Relaxed structures from a DFT study of an adlayer of atomic Cl on Si-terminated C49-TiSi2(021) (axes a < c < b)

They can include metastable forms and reference structures, such as a clean host or a free molecule. Learned potentials proposed many of the starting structures, and made any amorphous part.

A slab (Cl16Si60Ti30), relaxed in rev-vdW-DF2 with the first 50 atoms held:
106
Lattice="11.7086 0 0 -1.6479 11.592 0 0 0 25" pbc="T T F"
Si 1.822 2.099 6
Si 10.859 4.418 6
Si 8.188 6.736 6
Si 5.517 9.055 6
Si 2.845 11.373 6
Si 8.806 2.053 6.371
Si 6.135 4.371 6.371
Si 3.464 6.689 6.371
Si 0.793 9.008 6.371
Si 9.83 11.326 6.371
Ti 7.108 0.096 7.026
Ti 4.437 2.414 7.026
Ti 1.766 4.732 7.026
Ti -0.906 7.051 7.026
Ti 8.132 9.369 7.026
Ti 11.299 2.226 7.299
Ti 8.627 4.544 7.299
Ti 5.956 6.863 7.299
Ti 3.285 9.181 7.299
Ti 0.614 11.499 7.299
Si 9.6 0.269 7.954
Si 6.929 2.587 7.954
Si 4.258 4.906 7.954
Si 1.586 7.224 7.954
Si -1.085 9.543 7.954
Si 4.876 0.222 8.325
Si 2.205 2.541 8.325
Si -0.466 4.859 8.325
Si 8.571 7.177 8.325
Si 5.9 9.496 8.325
Si 0.732 0.844 9.162
Si 9.77 3.162 9.162
Si 7.098 5.481 9.162
Si 4.427 7.799 9.162
Si 1.756 10.117 9.162
Si 7.717 0.797 9.533
Si 5.045 3.115 9.533
Si 2.374 5.434 9.533
Si -0.297 7.752 9.533
Si 8.74 10.07 9.533
Ti 3.347 1.158 10.188
Ti 0.676 3.477 10.188
Ti 9.713 5.795 10.188
Ti 7.042 8.114 10.188
Ti 4.371 10.432 10.188
Ti 10.209 0.97 10.46
Ti 7.538 3.289 10.46
Ti 4.866 5.607 10.46
Ti 2.195 7.926 10.46
Ti -0.476 10.244 10.46
Si 5.873 1.356 11.124
Si 3.156 3.674 11.108
Si 0.506 5.983 11.116
Si 9.538 8.284 11.102
Si 6.872 10.606 11.13
Si 1.095 1.29 11.464
Si 10.135 3.558 11.464
Si 7.421 5.902 11.464
Si 4.798 8.236 11.473
Si 2.136 10.503 11.452
Si 3.32 6.569 12.281
Si 9.72 11.163 12.278
Si 5.988 4.282 12.432
Si 8.74 1.935 12.458
Si 0.757 8.93 12.488
Si 3.947 1.954 12.74
Si 1.234 4.14 12.779
Si 10.296 6.481 12.755
Si 7.627 8.757 12.786
Si 5.041 11.099 12.825
Ti 8.537 4.482 13.191
Ti 11.241 2.17 13.346
Ti 5.854 6.81 13.33
Ti 3.285 9.112 13.345
Ti 0.616 11.477 13.26
Ti 3.721 4.449 13.543
Ti 10.146 8.989 13.509
Ti 6.48 2.055 13.633
Ti 1.117 6.64 13.613
Ti 7.562 11.267 13.577
Si 4.679 0.087 14.001
Si 10.958 4.581 14.143
Si 8.371 6.886 14.217
Si 2.02 2.329 14.253
Si 5.781 9.254 14.301
Si 0.168 0.074 14.586
Si 3.475 6.804 14.706
Cl 7.482 3.752 15.269
Cl 8.994 10.071 15.447
Cl 0.013 8.318 15.465
Si 0.955 10.371 15.459
Si 5.939 5.606 15.56
Cl 8.552 0.907 15.688
Cl 5.444 1.03 15.78
Cl 4.469 3.992 15.815
Cl 0.436 5.371 15.75
Cl 2.931 9.559 15.872
Si 10.477 2.093 15.968
Cl 8.961 6.976 16.239
Cl 2.022 2.439 16.365
Cl 6.014 9.341 16.4
Cl 3.27 6.75 16.855
Cl 9.884 3.643 17.262
Cl 11.13 0.825 17.53
Cl 0.566 10.774 17.465
Cl 6.339 5.817 17.592

A slab (Cl16Si60Ti30), relaxed in rev-vdW-DF2 with the first 50 atoms held:
106
Lattice="11.7086 0 0 -1.6479 11.592 0 0 0 25" pbc="T T F"
Si 1.822 2.099 6
Si 10.859 4.418 6
Si 8.188 6.736 6
Si 5.517 9.055 6
Si 2.845 11.373 6
Si 8.806 2.053 6.371
Si 6.135 4.371 6.371
Si 3.464 6.689 6.371
Si 0.793 9.008 6.371
Si 9.83 11.326 6.371
Ti 7.108 0.096 7.026
Ti 4.437 2.414 7.026
Ti 1.766 4.732 7.026
Ti -0.906 7.051 7.026
Ti 8.132 9.369 7.026
Ti 11.299 2.226 7.299
Ti 8.627 4.544 7.299
Ti 5.956 6.863 7.299
Ti 3.285 9.181 7.299
Ti 0.614 11.499 7.299
Si 9.6 0.269 7.954
Si 6.929 2.587 7.954
Si 4.258 4.906 7.954
Si 1.586 7.224 7.954
Si -1.085 9.543 7.954
Si 4.876 0.222 8.325
Si 2.205 2.541 8.325
Si -0.466 4.859 8.325
Si 8.571 7.177 8.325
Si 5.9 9.496 8.325
Si 0.732 0.844 9.162
Si 9.77 3.162 9.162
Si 7.098 5.481 9.162
Si 4.427 7.799 9.162
Si 1.756 10.117 9.162
Si 7.717 0.797 9.533
Si 5.045 3.115 9.533
Si 2.374 5.434 9.533
Si -0.297 7.752 9.533
Si 8.74 10.07 9.533
Ti 3.347 1.158 10.188
Ti 0.676 3.477 10.188
Ti 9.713 5.795 10.188
Ti 7.042 8.114 10.188
Ti 4.371 10.432 10.188
Ti 10.209 0.97 10.46
Ti 7.538 3.289 10.46
Ti 4.866 5.607 10.46
Ti 2.195 7.926 10.46
Ti -0.476 10.244 10.46
Si 5.865 1.358 11.119
Si 3.179 3.656 11.087
Si 0.465 5.991 11.096
Si 9.537 8.291 11.075
Si 6.89 10.595 11.147
Si 1.114 1.24 11.5
Si 10.099 3.539 11.499
Si 4.771 8.208 11.495
Si 2.126 10.532 11.513
Si 7.48 5.969 11.569
Si 6.014 4.259 12.34
Si 3.315 6.555 12.306
Si 0.679 8.864 12.313
Si 9.707 11.162 12.3
Si 8.743 1.904 12.509
Si 1.231 4.182 12.699
Si 10.233 6.519 12.683
Si 7.713 8.676 12.729
Si 3.954 1.822 12.768
Si 4.968 11.193 12.775
Ti 11.29 2.123 13.355
Ti 8.516 4.486 13.41
Ti 5.805 6.776 13.425
Ti 3.21 9.094 13.445
Ti 3.709 4.38 13.542
Ti 1.09 6.667 13.533
Ti 10.179 8.968 13.534
Ti 0.559 11.387 13.473
Ti 6.427 2.12 13.63
Ti 7.575 11.267 13.663
Si 5.777 9.272 13.982
Si 2.001 2.36 14.062
Si 10.979 4.692 14.063
Si 3.034 11.574 14.327
Si 5.843 4.448 14.829
Si 3.4 6.677 14.758
Si 0.765 8.899 14.789
Si 9.912 11.188 14.764
Cl 8.126 3.026 15.356
Si 8.497 6.07 15.497
Si 9.428 1.197 15.737
Cl 2.781 3.441 15.737
Cl 0.25 5.68 15.709
Cl 9.482 8.009 15.701
Cl 6.681 10.078 15.746
Cl 5.713 1.172 15.811
Cl 3.555 9.715 15.834
Cl 2.782 0.225 15.863
Cl 6.541 7.053 15.887
Cl 11.133 2.52 16.032
Cl 5.739 4.238 16.944
Cl 3.414 6.699 16.862
Cl 0.712 8.797 16.89
Cl 9.95 11.109 16.91
Cl 8.943 5.418 17.432
Cl 8.714 1.038 17.701

A slab (Cl16Si60Ti30), relaxed in rev-vdW-DF2 with the first 50 atoms held:
106
Lattice="11.7086 0 0 -1.6479 11.592 0 0 0 25" pbc="T T F"
Si 1.822 2.099 6
Si 10.859 4.418 6
Si 8.188 6.736 6
Si 5.517 9.055 6
Si 2.845 11.373 6
Si 8.806 2.053 6.371
Si 6.135 4.371 6.371
Si 3.464 6.689 6.371
Si 0.793 9.008 6.371
Si 9.83 11.326 6.371
Ti 7.108 0.096 7.026
Ti 4.437 2.414 7.026
Ti 1.766 4.732 7.026
Ti -0.906 7.051 7.026
Ti 8.132 9.369 7.026
Ti 11.299 2.226 7.299
Ti 8.627 4.544 7.299
Ti 5.956 6.863 7.299
Ti 3.285 9.181 7.299
Ti 0.614 11.499 7.299
Si 9.6 0.269 7.954
Si 6.929 2.587 7.954
Si 4.258 4.906 7.954
Si 1.586 7.224 7.954
Si -1.085 9.543 7.954
Si 4.876 0.222 8.325
Si 2.205 2.541 8.325
Si -0.466 4.859 8.325
Si 8.571 7.177 8.325
Si 5.9 9.496 8.325
Si 0.732 0.844 9.162
Si 9.77 3.162 9.162
Si 7.098 5.481 9.162
Si 4.427 7.799 9.162
Si 1.756 10.117 9.162
Si 7.717 0.797 9.533
Si 5.045 3.115 9.533
Si 2.374 5.434 9.533
Si -0.297 7.752 9.533
Si 8.74 10.07 9.533
Ti 3.347 1.158 10.188
Ti 0.676 3.477 10.188
Ti 9.713 5.795 10.188
Ti 7.042 8.114 10.188
Ti 4.371 10.432 10.188
Ti 10.209 0.97 10.46
Ti 7.538 3.289 10.46
Ti 4.866 5.607 10.46
Ti 2.195 7.926 10.46
Ti -0.476 10.244 10.46
Si 5.872 1.341 11.094
Si 3.181 3.665 11.079
Si 0.499 6.004 11.097
Si 9.516 8.31 11.127
Si 6.891 10.589 11.126
Si 1.089 1.255 11.482
Si 10.114 3.558 11.472
Si 7.448 5.92 11.501
Si 4.809 8.206 11.496
Si 2.098 10.515 11.472
Si 6.02 4.211 12.311
Si 3.321 6.552 12.311
Si 9.684 11.155 12.304
Si 8.765 1.966 12.521
Si 0.712 8.953 12.519
Si 3.965 1.853 12.693
Si 1.276 4.186 12.693
Si 10.305 6.561 12.724
Si 5.045 11.13 12.717
Si 7.576 8.721 12.761
Ti 11.294 2.17 13.348
Ti 8.534 4.472 13.334
Ti 3.225 9.076 13.328
Ti 0.557 11.487 13.348
Ti 5.86 6.759 13.431
Ti 3.805 4.382 13.543
Ti 6.434 2.041 13.584
Ti 1.12 6.657 13.586
Ti 10.081 9.027 13.602
Ti 7.522 11.256 13.597
Si 2.057 2.37 14.041
Si 11.008 4.702 14.022
Si 3.104 11.556 14.018
Si 5.587 9.368 14.334
Si 8.487 6.832 14.391
Si 6.199 4.356 14.746
Si 3.453 6.755 14.744
Si 10.034 11.562 14.862
Cl 8.558 9.86 15.401
Cl 8.345 1.138 15.543
Cl -0.035 8.421 15.544
Si 8.982 3.328 15.585
Si 2.036 9.365 15.582
Cl 5.344 1.185 15.686
Cl 2.899 3.333 15.749
Cl 0.443 5.452 15.685
Cl 6.422 7.321 15.749
Cl 11.089 2.651 15.822
Cl 1.063 11.352 15.82
Cl 5.372 10.048 16.345
Cl 9.255 6.72 16.384
Cl 5.919 4.315 16.834
Cl 3.478 6.482 16.833
Cl 0.08 0.091 17.036
Cl 8.838 3.558 17.654
Cl 2.293 9.258 17.65

A slab (Cl17Si60Ti30), relaxed in rev-vdW-DF2 with the first 50 atoms held:
107
Lattice="11.7086 0 0 -1.6479 11.592 0 0 0 25" pbc="T T F"
Si 1.822 2.099 6
Si 10.859 4.418 6
Si 8.188 6.736 6
Si 5.517 9.055 6
Si 2.845 11.373 6
Si 8.806 2.053 6.371
Si 6.135 4.371 6.371
Si 3.464 6.689 6.371
Si 0.793 9.008 6.371
Si 9.83 11.326 6.371
Ti 7.108 0.096 7.026
Ti 4.437 2.414 7.026
Ti 1.766 4.732 7.026
Ti -0.906 7.051 7.026
Ti 8.132 9.369 7.026
Ti 11.299 2.226 7.299
Ti 8.627 4.544 7.299
Ti 5.956 6.863 7.299
Ti 3.285 9.181 7.299
Ti 0.614 11.499 7.299
Si 9.6 0.269 7.954
Si 6.929 2.587 7.954
Si 4.258 4.906 7.954
Si 1.586 7.224 7.954
Si -1.085 9.543 7.954
Si 4.876 0.222 8.325
Si 2.205 2.541 8.325
Si -0.466 4.859 8.325
Si 8.571 7.177 8.325
Si 5.9 9.496 8.325
Si 0.732 0.844 9.162
Si 9.77 3.162 9.162
Si 7.098 5.481 9.162
Si 4.427 7.799 9.162
Si 1.756 10.117 9.162
Si 7.717 0.797 9.533
Si 5.045 3.115 9.533
Si 2.374 5.434 9.533
Si -0.297 7.752 9.533
Si 8.74 10.07 9.533
Ti 3.347 1.158 10.188
Ti 0.676 3.477 10.188
Ti 9.713 5.795 10.188
Ti 7.042 8.114 10.188
Ti 4.371 10.432 10.188
Ti 10.209 0.97 10.46
Ti 7.538 3.289 10.46
Ti 4.866 5.607 10.46
Ti 2.195 7.926 10.46
Ti -0.476 10.244 10.46
Si 5.854 1.335 11.09
Si 3.189 3.649 11.112
Si 9.53 8.309 11.113
Si 6.864 10.621 11.091
Si 0.519 5.993 11.159
Si 1.093 1.309 11.486
Si 10.155 3.604 11.497
Si 7.507 5.904 11.487
Si 4.824 8.193 11.456
Si 2.089 10.565 11.456
Si 8.751 1.988 12.386
Si 6.099 4.282 12.4
Si 3.417 6.56 12.405
Si 0.672 8.942 12.405
Si 9.746 11.278 12.399
Si 3.986 1.82 12.722
Si 1.365 4.15 12.703
Si 10.284 6.572 12.702
Si 7.608 8.841 12.724
Si 4.955 11.106 12.719
Ti 3.255 9.145 13.14
Ti 5.94 6.785 13.354
Ti 0.536 11.474 13.351
Ti 6.483 2.021 13.491
Ti 11.322 2.285 13.456
Ti 3.838 4.32 13.538
Ti 8.682 4.574 13.45
Ti 10.105 9.045 13.54
Ti 7.455 11.341 13.492
Ti 1.176 6.75 13.675
Si -0.476 4.846 14.148
Si 5.697 9.269 14.216
Si 3.03 11.58 14.213
Si 2.272 2.316 14.349
Si 8.34 7.215 14.352
Si 0.208 0.394 15.115
Si 9.223 2.533 15.056
Si 6.716 4.903 15.102
Cl 7.791 0.887 15.309
Cl 5.301 3.203 15.342
Cl 2.64 8.427 15.301
Cl 8.793 10.34 15.345
Si 4.661 6.743 15.43
Si 0.65 10.214 15.43
Cl 2.683 5.436 15.463
Cl -0.334 8.05 15.463
Cl 0.274 3.502 15.748
Cl 9.781 5.402 15.738
Cl 5.033 0.062 16.285
Cl 5.721 9.636 16.288
Cl 2.784 2.192 16.421
Cl 8.144 7.706 16.423
Cl 0.114 0.687 17.201
Cl 9.308 2.64 17.177
Cl 7.016 4.855 17.189
Cl 4.576 6.857 17.499
Cl 0.787 10.136 17.496
